Relaxed structures from a DFT study of RuAl (Pm-3m); in tension along [110]

They can include metastable forms, forms that only their symmetry keeps from distorting, and reference structures, such as a clean host or a free molecule. Many lattices were held, and may come from another functional.

The crystal (RuAl), relaxed in r2SCAN with its tensile strain held at 1% and its other strains free:
{"group": "Cmmm", "cell": {"a": 4.21, "b": 4.258, "c": 2.969}, "sites": [["Al", "2c", 0, 0.5, 0.5], ["Ru", "2a", 0, 0, 0]]}

The crystal (RuAl), relaxed in r2SCAN with its tensile strain held at 2.5% and its other strains free:
{"group": "Cmmm", "cell": {"a": 4.202, "b": 4.321, "c": 2.953}, "sites": [["Al", "2c", 0, 0.5, 0.5], ["Ru", "2a", 0, 0, 0]]}

The crystal (RuAl), relaxed in r2SCAN with its tensile strain held at 5% and its other strains free:
{"group": "Cmmm", "cell": {"a": 4.188, "b": 4.427, "c": 2.93}, "sites": [["Al", "2c", 0, 0.5, 0.5], ["Ru", "2a", 0, 0, 0]]}

The crystal (RuAl), relaxed in r2SCAN with its tensile strain held at 7.5% and its other strains free:
{"group": "Cmmm", "cell": {"a": 4.174, "b": 4.532, "c": 2.911}, "sites": [["Al", "2c", 0, 0.5, 0.5], ["Ru", "2a", 0, 0, 0]]}

The crystal (RuAl), relaxed in r2SCAN with its tensile strain held at 10% and its other strains free:
{"group": "Cmmm", "cell": {"a": 4.155, "b": 4.637, "c": 2.899}, "sites": [["Al", "2c", 0, 0.5, 0.5], ["Ru", "2a", 0, 0, 0]]}

The crystal (RuAl), relaxed in r2SCAN with its tensile strain held at 12.5% and its other strains free:
{"group": "Cmmm", "cell": {"a": 4.137, "b": 4.743, "c": 2.891}, "sites": [["Al", "2c", 0, 0.5, 0.5], ["Ru", "2a", 0, 0, 0]]}

The crystal (RuAl), relaxed in r2SCAN with its tensile strain held at 15% and its other strains free:
{"group": "Cmmm", "cell": {"a": 4.121, "b": 4.848, "c": 2.886}, "sites": [["Al", "2c", 0, 0.5, 0.5], ["Ru", "2a", 0, 0, 0]]}

The crystal (RuAl), relaxed in r2SCAN with its tensile strain held at 17.5% and its other strains free:
{"group": "Cmmm", "cell": {"a": 4.107, "b": 4.953, "c": 2.881}, "sites": [["Al", "2c", 0, 0.5, 0.5], ["Ru", "2a", 0, 0, 0]]}

The crystal (RuAl), relaxed in r2SCAN with its tensile strain held at 20% and its other strains free:
{"group": "Cmmm", "cell": {"a": 4.094, "b": 5.059, "c": 2.877}, "sites": [["Al", "2c", 0, 0.5, 0.5], ["Ru", "2a", 0, 0, 0]]}

The crystal (RuAl), relaxed in r2SCAN with its tensile strain held at 22.5% and its other strains free:
{"group": "Cmmm", "cell": {"a": 4.081, "b": 5.164, "c": 2.873}, "sites": [["Al", "2c", 0, 0.5, 0.5], ["Ru", "2a", 0, 0, 0]]}

The crystal (RuAl), relaxed in r2SCAN with its tensile strain held at 25% and its other strains free:
{"group": "Cmmm", "cell": {"a": 4.069, "b": 5.27, "c": 2.87}, "sites": [["Al", "2c", 0, 0.5, 0.5], ["Ru", "2a", 0, 0, 0]]}

The crystal (RuAl), relaxed in r2SCAN with its tensile strain held at 30% and its other strains free:
{"group": "Cmmm", "cell": {"a": 4.051, "b": 5.48, "c": 2.862}, "sites": [["Al", "2c", 0, 0.5, 0.5], ["Ru", "2a", 0, 0, 0]]}

The crystal (RuAl), relaxed in r2SCAN with its tensile strain held at 32.5% and its other strains free:
{"group": "Cmmm", "cell": {"a": 4.044, "b": 5.586, "c": 2.857}, "sites": [["Al", "2c", 0, 0.5, 0.5], ["Ru", "2a", 0, 0, 0]]}

The crystal (RuAl), relaxed in r2SCAN with its tensile strain held at 27.5% and its other strains free:
{"group": "Cmmm", "cell": {"a": 4.059, "b": 5.375, "c": 2.866}, "sites": [["Al", "2c", 0, 0.5, 0.5], ["Ru", "2a", 0, 0, 0]]}

The crystal (RuAl), relaxed in PBEsol with its tensile strain held at 1% and its other strains free:
{"group": "Cmmm", "cell": {"a": 4.205, "b": 4.252, "c": 2.965}, "sites": [["Al", "2c", 0, 0.5, 0.5], ["Ru", "2a", 0, 0, 0]]}

The crystal (RuAl), relaxed in PBEsol with its tensile strain held at 2.5% and its other strains free:
{"group": "Cmmm", "cell": {"a": 4.198, "b": 4.315, "c": 2.947}, "sites": [["Al", "2c", 0, 0.5, 0.5], ["Ru", "2a", 0, 0, 0]]}

The crystal (RuAl), relaxed in PBEsol with its tensile strain held at 5% and its other strains free:
{"group": "Cmmm", "cell": {"a": 4.187, "b": 4.42, "c": 2.922}, "sites": [["Al", "2c", 0, 0.5, 0.5], ["Ru", "2a", 0, 0, 0]]}

The crystal (RuAl), relaxed in PBEsol with its tensile strain held at 7.5% and its other strains free:
{"group": "Cmmm", "cell": {"a": 4.175, "b": 4.526, "c": 2.902}, "sites": [["Al", "2c", 0, 0.5, 0.5], ["Ru", "2a", 0, 0, 0]]}

The crystal (RuAl), relaxed in PBEsol with its tensile strain held at 10% and its other strains free:
{"group": "Cmmm", "cell": {"a": 4.159, "b": 4.631, "c": 2.888}, "sites": [["Al", "2c", 0, 0.5, 0.5], ["Ru", "2a", 0, 0, 0]]}

The crystal (RuAl), relaxed in PBEsol with its tensile strain held at 12.5% and its other strains free:
{"group": "Cmmm", "cell": {"a": 4.142, "b": 4.736, "c": 2.879}, "sites": [["Al", "2c", 0, 0.5, 0.5], ["Ru", "2a", 0, 0, 0]]}

The crystal (RuAl), relaxed in PBEsol with its tensile strain held at 15% and its other strains free:
{"group": "Cmmm", "cell": {"a": 4.126, "b": 4.841, "c": 2.873}, "sites": [["Al", "2c", 0, 0.5, 0.5], ["Ru", "2a", 0, 0, 0]]}

The crystal (RuAl), relaxed in PBEsol with its tensile strain held at 17.5% and its other strains free:
{"group": "Cmmm", "cell": {"a": 4.112, "b": 4.947, "c": 2.868}, "sites": [["Al", "2c", 0, 0.5, 0.5], ["Ru", "2a", 0, 0, 0]]}

The crystal (RuAl), relaxed in PBEsol with its tensile strain held at 20% and its other strains free:
{"group": "Cmmm", "cell": {"a": 4.1, "b": 5.052, "c": 2.863}, "sites": [["Al", "2c", 0, 0.5, 0.5], ["Ru", "2a", 0, 0, 0]]}

The crystal (RuAl), relaxed in PBEsol with its tensile strain held at 22.5% and its other strains free:
{"group": "Cmmm", "cell": {"a": 4.089, "b": 5.157, "c": 2.858}, "sites": [["Al", "2c", 0, 0.5, 0.5], ["Ru", "2a", 0, 0, 0]]}

The crystal (RuAl), relaxed in PBEsol with its tensile strain held at 25% and its other strains free:
{"group": "Cmmm", "cell": {"a": 4.08, "b": 5.262, "c": 2.853}, "sites": [["Al", "2c", 0, 0.5, 0.5], ["Ru", "2a", 0, 0, 0]]}

The crystal (RuAl), relaxed in PBEsol with its tensile strain held at 30% and its other strains free:
{"group": "Cmmm", "cell": {"a": 4.066, "b": 5.473, "c": 2.843}, "sites": [["Al", "2c", 0, 0.5, 0.5], ["Ru", "2a", 0, 0, 0]]}

The crystal (RuAl), relaxed in PBEsol with its tensile strain held at 32.5% and its other strains free:
{"group": "Cmmm", "cell": {"a": 4.061, "b": 5.578, "c": 2.838}, "sites": [["Al", "2c", 0, 0.5, 0.5], ["Ru", "2a", 0, 0, 0]]}

The crystal (RuAl), relaxed in PBEsol with its tensile strain held at 27.5% and its other strains free:
{"group": "Cmmm", "cell": {"a": 4.072, "b": 5.368, "c": 2.848}, "sites": [["Al", "2c", 0, 0.5, 0.5], ["Ru", "2a", 0, 0, 0]]}

The crystal (RuAl), relaxed in RPBE with its tensile strain held at 1% and its other strains free:
{"group": "Cmmm", "cell": {"a": 4.266, "b": 4.314, "c": 3.008}, "sites": [["Al", "2c", 0, 0.5, 0.5], ["Ru", "2a", 0, 0, 0]]}

The crystal (RuAl), relaxed in RPBE with its tensile strain held at 2.5% and its other strains free:
{"group": "Cmmm", "cell": {"a": 4.259, "b": 4.378, "c": 2.991}, "sites": [["Al", "2c", 0, 0.5, 0.5], ["Ru", "2a", 0, 0, 0]]}

The crystal (RuAl), relaxed in RPBE with its tensile strain held at 5% and its other strains free:
{"group": "Cmmm", "cell": {"a": 4.247, "b": 4.485, "c": 2.967}, "sites": [["Al", "2c", 0, 0.5, 0.5], ["Ru", "2a", 0, 0, 0]]}

The crystal (RuAl), relaxed in RPBE with its tensile strain held at 7.5% and its other strains free:
{"group": "Cmmm", "cell": {"a": 4.234, "b": 4.592, "c": 2.947}, "sites": [["Al", "2c", 0, 0.5, 0.5], ["Ru", "2a", 0, 0, 0]]}

The crystal (RuAl), relaxed in RPBE with its tensile strain held at 10% and its other strains free:
{"group": "Cmmm", "cell": {"a": 4.217, "b": 4.699, "c": 2.933}, "sites": [["Al", "2c", 0, 0.5, 0.5], ["Ru", "2a", 0, 0, 0]]}

The crystal (RuAl), relaxed in RPBE with its tensile strain held at 12.5% and its other strains free:
{"group": "Cmmm", "cell": {"a": 4.198, "b": 4.805, "c": 2.925}, "sites": [["Al", "2c", 0, 0.5, 0.5], ["Ru", "2a", 0, 0, 0]]}

The crystal (RuAl), relaxed in RPBE with its tensile strain held at 15% and its other strains free:
{"group": "Cmmm", "cell": {"a": 4.181, "b": 4.912, "c": 2.92}, "sites": [["Al", "2c", 0, 0.5, 0.5], ["Ru", "2a", 0, 0, 0]]}

The crystal (RuAl), relaxed in RPBE with its tensile strain held at 17.5% and its other strains free:
{"group": "Cmmm", "cell": {"a": 4.167, "b": 5.019, "c": 2.916}, "sites": [["Al", "2c", 0, 0.5, 0.5], ["Ru", "2a", 0, 0, 0]]}

The crystal (RuAl), relaxed in RPBE with its tensile strain held at 20% and its other strains free:
{"group": "Cmmm", "cell": {"a": 4.154, "b": 5.126, "c": 2.911}, "sites": [["Al", "2c", 0, 0.5, 0.5], ["Ru", "2a", 0, 0, 0]]}

The crystal (RuAl), relaxed in RPBE with its tensile strain held at 22.5% and its other strains free:
{"group": "Cmmm", "cell": {"a": 4.142, "b": 5.233, "c": 2.907}, "sites": [["Al", "2c", 0, 0.5, 0.5], ["Ru", "2a", 0, 0, 0]]}

The crystal (RuAl), relaxed in RPBE with its tensile strain held at 27.5% and its other strains free:
{"group": "Cmmm", "cell": {"a": 4.122, "b": 5.446, "c": 2.9}, "sites": [["Al", "2c", 0, 0.5, 0.5], ["Ru", "2a", 0, 0, 0]]}

The crystal (RuAl), relaxed in RPBE with its tensile strain held at 30% and its other strains free:
{"group": "Cmmm", "cell": {"a": 4.113, "b": 5.553, "c": 2.896}, "sites": [["Al", "2c", 0, 0.5, 0.5], ["Ru", "2a", 0, 0, 0]]}

The crystal (RuAl), relaxed in RPBE with its tensile strain held at 32.5% and its other strains free:
{"group": "Cmmm", "cell": {"a": 4.105, "b": 5.66, "c": 2.894}, "sites": [["Al", "2c", 0, 0.5, 0.5], ["Ru", "2a", 0, 0, 0]]}

The crystal (RuAl), relaxed in RPBE with its tensile strain held at 25% and its other strains free:
{"group": "Cmmm", "cell": {"a": 4.131, "b": 5.339, "c": 2.903}, "sites": [["Al", "2c", 0, 0.5, 0.5], ["Ru", "2a", 0, 0, 0]]}
